Relaxed structures: Fm-3m PbSe(110) on R-3m RbHoS2(10-14)

4 cells of PbSe(110) on 3 of RbHoS2(10-14), with [1-10] along [20-2-1]; the film is strained by +2.5% and −1.8% in the plane and −1.2% along its normal. The learned potential PET-MAD placed the film on the substrate, for up to three pairs of terminations. DFT then relaxed up to 6 Å on each side of the interface, with the rest of the substrate held and the rest of the film rigid, and the same atoms of each slab alone.

The interface (21 Ho, 44 Pb, 21 Rb, 42 S and 44 Se atoms), relaxed in r2SCAN+rVV10:
172
Lattice="0 8.9111 0 -12.0674 0 0 0 0 56" pbc="T T F"
Rb -12.062 6.814 6.746
Rb -8.039 6.814 6.746
Rb -4.017 6.814 6.746
S -10.054 0.568 6.792
S -6.032 0.568 6.792
S -2.009 0.568 6.792
Ho -8.045 2.296 7.231
Ho -4.023 2.296 7.231
Ho 0 2.296 7.231
S -10.055 4.207 7.219
S -6.033 4.207 7.219
S -2.01 4.207 7.219
S -8.044 2.391 9.874
S -4.022 2.391 9.874
S 0 2.391 9.874
Ho -10.057 4.304 9.98
Ho -6.034 4.304 9.98
Ho -2.012 4.304 9.98
Rb -10.054 8.681 9.973
Rb -6.032 8.681 9.973
Rb -2.009 8.681 9.973
S -8.045 6.141 10.193
S -4.023 6.141 10.193
S 0 6.141 10.193
S -10.056 4.248 12.765
S -6.034 4.248 12.765
S -2.011 4.248 12.765
Rb -8.045 1.648 12.992
Rb -4.022 1.648 12.992
Rb 0 1.648 12.992
Ho -8.045 6.104 12.992
Ho -4.022 6.104 12.992
Ho 0 6.104 12.992
S -10.056 7.959 13.22
S -6.034 7.959 13.22
S -2.011 7.959 13.22
S -8.045 6.064 15.738
S -4.022 6.064 15.738
S 0 6.064 15.738
Rb -10.056 3.464 15.965
Rb -6.034 3.464 15.965
Rb -2.011 3.464 15.965
Ho -10.056 7.919 15.965
Ho -6.034 7.919 15.965
Ho -2.011 7.919 15.965
S -8.045 0.863 16.193
S -4.022 0.863 16.193
S 0 0.863 16.193
S -10.056 7.88 18.711
S -6.034 7.88 18.711
S -2.011 7.88 18.711
Ho -8.045 0.824 18.938
Ho -4.022 0.824 18.938
Ho 0 0.824 18.938
Rb -8.045 5.28 18.938
Rb -4.022 5.28 18.938
Rb 0 5.28 18.938
S -10.056 2.679 19.166
S -6.034 2.679 19.166
S -2.011 2.679 19.166
S -12.052 0.785 21.719
S -8.06 0.786 21.702
S -4.017 0.785 21.665
Rb -6.058 7.105 21.825
Ho -6.059 2.626 21.865
Ho -1.984 2.623 21.916
Ho -10.056 2.65 21.989
S -3.994 4.506 21.98
Rb -1.995 7.132 21.994
Rb -10.044 7.112 22.102
S -8.065 4.494 22.165
S -12.065 4.509 22.285
S -5.957 2.611 24.529
S -2.097 2.615 24.638
Ho -4.077 4.523 24.576
Rb -4.138 0.093 24.84
S -10.02 2.632 24.782
Ho -7.875 4.475 24.903
S -5.979 6.296 24.878
Rb -7.921 0.1 25.017
Rb -0.035 0.1 25.105
Ho -0.073 4.414 25.053
S -2.131 6.248 25.298
S -9.992 6.148 25.534
Se -6.801 3.711 27.734
Pb -3.268 7.503 27.778
Pb -3.458 3.425 27.907
Se -0.599 3.618 27.872
Pb -9.577 7.72 27.966
Se -6.624 8.054 27.988
Pb -9.639 3.498 28.055
Se -0.555 8.028 28.201
Pb -6.631 1.293 29.841
Se -3.595 1.377 29.826
Se -3.572 5.613 29.846
Pb -6.6 5.771 29.816
Pb -0.572 1.299 30.046
Se -9.643 1.358 30.029
Pb -0.539 5.708 30.038
Se -9.624 5.765 30.003
Pb -3.606 3.449 32.176
Pb -9.575 3.476 32.236
Se -6.615 3.601 32.244
Se -0.612 8.048 32.223
Se -6.625 8.086 32.176
Se -0.597 3.587 32.28
Pb -9.588 8.018 32.253
Pb -3.605 7.998 32.285
Se -9.636 1.347 34.318
Pb -6.619 1.347 34.318
Se -3.603 1.347 34.318
Pb -0.586 1.347 34.318
Se -9.636 5.803 34.318
Pb -6.619 5.803 34.318
Se -3.603 5.803 34.318
Pb -0.586 5.803 34.318
Pb -9.636 3.575 36.464
Se -6.619 3.575 36.464
Pb -3.603 3.575 36.464
Se -0.586 3.575 36.464
Pb -9.636 8.03 36.464
Se -6.619 8.03 36.464
Pb -3.603 8.03 36.464
Se -0.586 8.03 36.464
Se -9.636 1.347 38.61
Pb -6.619 1.347 38.61
Se -3.603 1.347 38.61
Pb -0.586 1.347 38.61
Se -9.636 5.803 38.61
Pb -6.619 5.803 38.61
Se -3.603 5.803 38.61
Pb -0.586 5.803 38.61
Pb -9.636 3.575 40.756
Se -6.619 3.575 40.756
Pb -3.603 3.575 40.756
Se -0.586 3.575 40.756
Pb -9.636 8.03 40.756
Se -6.619 8.03 40.756
Pb -3.603 8.03 40.756
Se -0.586 8.03 40.756
Se -9.636 1.347 42.902
Pb -6.619 1.347 42.902
Se -3.603 1.347 42.902
Pb -0.586 1.347 42.902
Se -9.636 5.803 42.902
Pb -6.619 5.803 42.902
Se -3.603 5.803 42.902
Pb -0.586 5.803 42.902
Pb -9.641 3.577 44.946
Pb -3.607 3.577 44.946
Pb -9.641 8.033 44.946
Pb -3.607 8.033 44.946
Se -6.612 3.576 44.952
Se -0.579 3.576 44.952
Se -6.612 8.032 44.952
Se -0.579 8.032 44.952
Pb -6.62 1.349 47.343
Pb -0.586 1.349 47.343
Se -9.637 1.351 47.303
Se -3.604 1.351 47.303
Se -9.637 5.806 47.303
Pb -6.62 5.805 47.343
Se -3.604 5.806 47.303
Pb -0.586 5.805 47.343
Pb -9.636 3.582 49.187
Se -6.618 3.579 49.237
Pb -3.602 3.582 49.187
Se -0.584 3.579 49.237
Pb -9.636 8.037 49.187
Se -6.618 8.035 49.237
Pb -3.602 8.037 49.187
Se -0.584 8.035 49.237

The strained slab of Fm-3m PbSe(110) alone (44 Pb and 44 Se atoms), relaxed in r2SCAN+rVV10:
88
Lattice="0 8.9111 0 -12.0674 0 0 0 0 34.56" pbc="T T F"
Se -6.559 3.578 6.642
Se -0.525 3.579 6.642
Se -6.642 8.034 6.642
Se -0.608 8.034 6.642
Pb -9.75 3.579 6.702
Pb -3.716 3.579 6.703
Pb -9.486 8.035 6.703
Pb -3.453 8.035 6.703
Se -9.618 1.351 8.591
Pb -6.601 1.351 8.559
Se -3.584 1.351 8.591
Pb -0.568 1.351 8.558
Se -9.618 5.807 8.591
Pb -6.601 5.806 8.559
Se -3.583 5.807 8.591
Pb -0.567 5.807 8.558
Pb -9.584 3.578 10.941
Se -6.625 3.578 10.912
Pb -3.55 3.578 10.941
Se -0.591 3.578 10.911
Pb -9.653 8.033 10.94
Se -6.58 8.034 10.911
Pb -3.619 8.033 10.941
Se -0.546 8.034 10.911
Se -9.62 1.35 12.985
Pb -6.603 1.35 12.985
Se -3.586 1.35 12.985
Pb -0.569 1.35 12.985
Se -9.62 5.806 12.985
Pb -6.603 5.806 12.985
Se -3.586 5.806 12.985
Pb -0.569 5.806 12.985
Pb -9.62 3.578 15.131
Se -6.603 3.578 15.131
Pb -3.586 3.578 15.131
Se -0.569 3.578 15.131
Pb -9.62 8.033 15.131
Se -6.603 8.033 15.131
Pb -3.586 8.033 15.131
Se -0.569 8.033 15.131
Se -9.62 1.35 17.277
Pb -6.603 1.35 17.277
Se -3.586 1.35 17.277
Pb -0.569 1.35 17.277
Se -9.62 5.806 17.277
Pb -6.603 5.806 17.277
Se -3.586 5.806 17.277
Pb -0.569 5.806 17.277
Pb -9.62 3.578 19.422
Se -6.603 3.578 19.422
Pb -3.586 3.578 19.422
Se -0.569 3.578 19.422
Pb -9.62 8.033 19.422
Se -6.603 8.033 19.422
Pb -3.586 8.033 19.422
Se -0.569 8.033 19.422
Se -9.62 1.35 21.568
Pb -6.603 1.35 21.568
Se -3.586 1.35 21.568
Pb -0.569 1.35 21.568
Se -9.62 5.806 21.568
Pb -6.603 5.806 21.568
Se -3.586 5.806 21.568
Pb -0.569 5.806 21.568
Pb -9.624 3.58 23.613
Se -6.596 3.579 23.619
Pb -3.591 3.58 23.613
Se -0.562 3.579 23.619
Pb -9.624 8.035 23.613
Se -6.596 8.034 23.619
Pb -3.591 8.035 23.613
Se -0.562 8.034 23.619
Se -9.621 1.353 25.969
Pb -6.603 1.352 26.01
Se -3.587 1.353 25.969
Pb -0.57 1.352 26.01
Se -9.621 5.809 25.969
Pb -6.603 5.808 26.01
Se -3.587 5.809 25.969
Pb -0.57 5.808 26.01
Pb -9.619 3.584 27.854
Se -6.601 3.582 27.904
Pb -3.585 3.584 27.854
Se -0.568 3.582 27.904
Pb -9.619 8.04 27.854
Se -6.601 8.037 27.904
Pb -3.585 8.04 27.854
Se -0.568 8.037 27.904
